Relaxed surfaces of AlSc3Mg4 (P4mm)

Miller indices refer to the conventional cell with roughly a = 3.2 Å, c = 17.3 Å. A slab's termination, or an adsorbate's site, needn't be the most stable one. Unless it was free, the lattice is the bulk crystal's, which may come from another functional.

A (110) slab with Al2Mg12Sc2 beyond the crystal's formula (5 Al, 24 Mg and 11 Sc atoms, net moment 2.1 μB), relaxed in r2SCAN:
40
Lattice="4.5075 0 0 0 17.3355 0 0 0 23.9149" pbc="T T F"
Mg 0 8.782 7.443
Mg 2.254 10.973 7.375
Mg 2.254 1.781 7.469
Mg 0 4.201 7.518
Mg 2.254 6.544 7.521
Mg 0 13.121 7.487
Sc 2.254 15.515 7.483
Al 0 -0.002 7.567
Mg 2.254 4.219 9.617
Sc 0 1.95 9.724
Sc 0 6.495 9.687
Mg 2.254 8.748 9.692
Mg 0 10.889 9.683
Mg 2.254 13.091 9.663
Sc 0 15.403 9.725
Al 2.254 0 9.765
Sc 2.254 1.909 11.957
Mg 0 4.241 11.957
Sc 2.254 6.44 11.957
Mg 0 8.708 11.957
Mg 2.254 10.916 11.957
Mg 0 13.052 11.957
Sc 2.254 15.372 11.957
Al 0 17.325 11.957
Al 2.254 0 14.15
Sc 0 1.95 14.191
Sc 0 6.495 14.228
Mg 2.254 8.748 14.223
Mg 0 10.889 14.231
Sc 0 15.403 14.19
Mg 2.254 4.219 14.298
Mg 2.254 13.091 14.252
Al 0 -0.002 16.348
Mg 2.254 1.781 16.446
Mg 0 4.201 16.397
Mg 2.254 6.544 16.393
Mg 0 13.121 16.427
Sc 2.254 15.515 16.432
Mg 0 8.782 16.472
Mg 2.254 10.973 16.54

A (110) slab with AlMg6Sc beyond the crystal's formula (5 Al, 22 Mg and 13 Sc atoms, net moment 3.2 μB), relaxed in r2SCAN:
40
Lattice="4.5075 0 0 0 17.3355 0 0 0 23.9149" pbc="T T F"
Mg 2.254 10.975 7.309
Mg 0 8.77 7.397
Sc 2.254 1.782 7.456
Mg 0 4.235 7.518
Mg 2.254 6.524 7.517
Mg 0 13.115 7.456
Sc 2.254 15.481 7.469
Al 0 17.313 7.625
Mg 0 10.886 9.641
Sc 0 1.963 9.745
Mg 2.254 4.256 9.662
Sc 0 6.557 9.709
Mg 2.254 8.788 9.654
Mg 2.254 13.047 9.654
Al 2.254 17.306 9.741
Sc 0 15.334 9.756
Sc 2.254 1.902 11.957
Mg 0 4.29 11.957
Sc 2.254 6.521 11.957
Mg 0 8.766 11.957
Mg 2.254 10.897 11.957
Mg 0 13.013 11.957
Sc 2.254 15.37 11.957
Al 0 17.308 11.957
Sc 0 1.963 14.17
Sc 0 6.557 14.206
Sc 0 15.334 14.159
Al 2.254 17.306 14.174
Mg 2.254 4.256 14.253
Mg 2.254 8.788 14.261
Mg 0 10.886 14.274
Mg 2.254 13.047 14.261
Al 0 17.313 16.29
Mg 0 4.235 16.397
Mg 2.254 6.524 16.398
Sc 2.254 15.481 16.446
Sc 2.254 1.782 16.459
Mg 0 8.77 16.517
Mg 0 13.115 16.459
Mg 2.254 10.975 16.606

A (110) slab with Al2Mg14 beyond the crystal's formula (5 Al, 26 Mg and 9 Sc atoms, net moment 1.6 μB), relaxed in r2SCAN:
40
Lattice="4.5075 0 0 0 17.3355 0 0 0 23.9149" pbc="T T F"
Mg 2.254 10.931 7.293
Mg 0 8.77 7.398
Mg 0 13.099 7.408
Mg 2.254 1.808 7.518
Mg 0 4.243 7.547
Mg 2.254 6.556 7.529
Mg 2.254 15.459 7.492
Al 0 17.297 7.671
Mg 0 10.934 9.63
Mg 2.254 13.075 9.628
Sc 0 1.92 9.718
Mg 2.254 4.241 9.651
Sc 0 6.545 9.691
Mg 2.254 8.805 9.666
Sc 0 15.341 9.717
Al 2.254 17.289 9.775
Sc 2.254 1.899 11.957
Mg 0 4.26 11.957
Sc 2.254 6.519 11.957
Mg 0 8.783 11.957
Mg 2.254 10.937 11.957
Mg 0 13.056 11.957
Sc 2.254 15.348 11.957
Al 0 17.291 11.957
Al 2.254 17.289 14.14
Sc 0 1.92 14.197
Sc 0 6.545 14.224
Mg 2.254 8.805 14.248
Sc 0 15.341 14.198
Mg 2.254 4.241 14.264
Mg 0 10.934 14.285
Mg 2.254 13.075 14.287
Al 0 17.297 16.244
Mg 2.254 1.808 16.397
Mg 0 4.243 16.367
Mg 2.254 6.556 16.386
Mg 2.254 15.459 16.423
Mg 0 8.77 16.517
Mg 0 13.099 16.507
Mg 2.254 10.931 16.622

A (110) slab (5 Al, 20 Mg and 15 Sc atoms, net moment 3.4 μB), relaxed in r2SCAN:
40
Lattice="4.5075 0 0 0 17.3355 0 0 0 23.9149" pbc="T T F"
Mg 2.254 10.934 7.345
Mg 0 8.79 7.419
Sc 2.254 1.826 7.464
Mg 0 4.213 7.532
Sc 2.254 6.501 7.461
Mg 0 13.097 7.482
Sc 2.254 15.482 7.467
Al 0 17.332 7.624
Sc 0 6.544 9.646
Mg 2.254 8.774 9.649
Mg 2.254 4.256 9.675
Mg 0 10.908 9.68
Mg 2.254 13.062 9.664
Al 2.254 17.312 9.719
Sc 0 1.947 9.771
Sc 0 15.351 9.75
Sc 2.254 1.88 11.957
Mg 0 4.276 11.957
Sc 2.254 6.509 11.957
Mg 0 8.761 11.957
Mg 2.254 10.892 11.957
Mg 0 13.044 11.957
Sc 2.254 15.404 11.957
Al 0 17.305 11.957
Sc 0 1.947 14.144
Mg 2.254 4.256 14.24
Mg 0 10.908 14.235
Sc 0 15.351 14.164
Al 2.254 17.312 14.195
Sc 0 6.544 14.269
Mg 2.254 8.774 14.266
Mg 2.254 13.062 14.251
Al 0 17.332 16.291
Mg 0 4.213 16.383
Mg 0 13.097 16.433
Sc 2.254 15.482 16.448
Sc 2.254 1.826 16.451
Sc 2.254 6.501 16.454
Mg 0 8.79 16.496
Mg 2.254 10.934 16.57

A (110) slab with Mg10Sc6 beyond the crystal's formula (3 Al, 22 Mg and 15 Sc atoms, net moment 5.8 μB), relaxed in r2SCAN:
40
Lattice="4.5075 0 0 0 17.3355 0 0 0 23.9149" pbc="T T F"
Mg 0 0.002 7.354
Mg 0 8.79 7.43
Mg 2.254 10.947 7.368
Sc 2.254 2.018 7.546
Sc 2.254 6.497 7.48
Mg 0 13.056 7.508
Sc 2.254 15.294 7.535
Mg 0 4.233 7.552
Mg 2.254 8.778 9.643
Mg 2.254 4.274 9.73
Sc 0 6.54 9.659
Mg 0 10.891 9.698
Mg 2.254 13.044 9.716
Sc 0 15.381 9.73
Al 2.254 17.308 9.657
Sc 0 1.915 9.757
Sc 2.254 1.885 11.957
Mg 0 4.273 11.957
Sc 2.254 6.546 11.957
Mg 0 8.765 11.957
Mg 2.254 10.878 11.957
Mg 0 13.051 11.957
Sc 2.254 15.414 11.957
Al 0 17.306 11.957
Sc 0 1.915 14.158
Mg 2.254 4.274 14.185
Mg 0 10.891 14.217
Mg 2.254 13.044 14.199
Sc 0 15.381 14.185
Sc 0 6.54 14.256
Mg 2.254 8.778 14.272
Al 2.254 17.308 14.258
Sc 2.254 2.018 16.369
Mg 0 4.233 16.363
Sc 2.254 6.497 16.435
Mg 0 13.056 16.407
Sc 2.254 15.294 16.38
Mg 0 8.79 16.484
Mg 2.254 10.947 16.547
Mg 0 0.002 16.561

A (110) slab with Al3Mg2Sc3 beyond the crystal's formula (7 Al, 18 Mg and 15 Sc atoms, net moment 1.4 μB), relaxed in r2SCAN:
40
Lattice="4.5075 0 0 0 17.3355 0 0 0 23.9149" pbc="T T F"
Mg 2.254 10.935 7.342
Mg 0 8.688 7.383
Sc 2.254 2.098 7.479
Sc 2.254 6.17 7.451
Mg 0 13.119 7.481
Sc 2.254 15.522 7.455
Al 0 0.075 7.615
Al 0 4.206 7.813
Mg 2.254 8.706 9.577
Al 2.254 0.033 9.651
Sc 0 6.492 9.666
Mg 0 10.875 9.653
Mg 2.254 13.086 9.676
Sc 0 15.396 9.729
Sc 0 1.983 9.779
Mg 2.254 4.24 9.756
Sc 2.254 1.86 11.957
Mg 0 4.28 11.957
Sc 2.254 6.525 11.957
Mg 0 8.743 11.957
Mg 2.254 10.855 11.957
Mg 0 13.056 11.957
Sc 2.254 15.477 11.957
Al 0 17.331 11.957
Sc 0 1.983 14.136
Mg 2.254 4.24 14.159
Sc 0 6.492 14.249
Mg 2.254 13.086 14.239
Sc 0 15.396 14.186
Al 2.254 0.033 14.264
Mg 2.254 8.706 14.338
Mg 0 10.875 14.262
Al 0 4.206 16.102
Al 0 0.075 16.3
Sc 2.254 2.098 16.435
Mg 0 13.119 16.434
Sc 2.254 6.17 16.464
Mg 0 8.688 16.532
Sc 2.254 15.522 16.459
Mg 2.254 10.935 16.573

A (110) slab with Mg8Sc8 beyond the crystal's formula (3 Al, 20 Mg and 17 Sc atoms, net moment 2.3 μB), relaxed in r2SCAN:
40
Lattice="4.5075 0 0 0 17.3355 0 0 0 23.9149" pbc="T T F"
Sc 0 17.33 7.227
Mg 0 8.79 7.44
Mg 2.254 10.944 7.37
Mg 0 4.251 7.54
Sc 2.254 6.516 7.495
Mg 0 13.036 7.498
Sc 2.254 15.223 7.545
Sc 2.254 2.072 7.567
Al 2.254 17.307 9.538
Mg 2.254 8.785 9.648
Sc 0 1.88 9.729
Sc 0 6.537 9.663
Mg 0 10.896 9.702
Mg 2.254 13.036 9.746
Sc 0 15.404 9.712
Mg 2.254 4.282 9.761
Sc 2.254 1.835 11.957
Mg 0 4.262 11.957
Sc 2.254 6.568 11.957
Mg 0 8.771 11.957
Mg 2.254 10.875 11.957
Mg 0 13.07 11.957
Sc 2.254 15.459 11.957
Al 0 17.303 11.957
Sc 0 1.88 14.186
Mg 2.254 4.282 14.154
Mg 0 10.896 14.213
Mg 2.254 13.036 14.169
Sc 0 15.404 14.203
Sc 0 6.537 14.252
Mg 2.254 8.785 14.267
Al 2.254 17.307 14.377
Sc 2.254 2.072 16.348
Mg 0 4.251 16.375
Sc 2.254 6.516 16.42
Mg 0 13.036 16.417
Sc 2.254 15.223 16.37
Mg 0 8.79 16.475
Mg 2.254 10.944 16.545
Sc 0 17.33 16.688
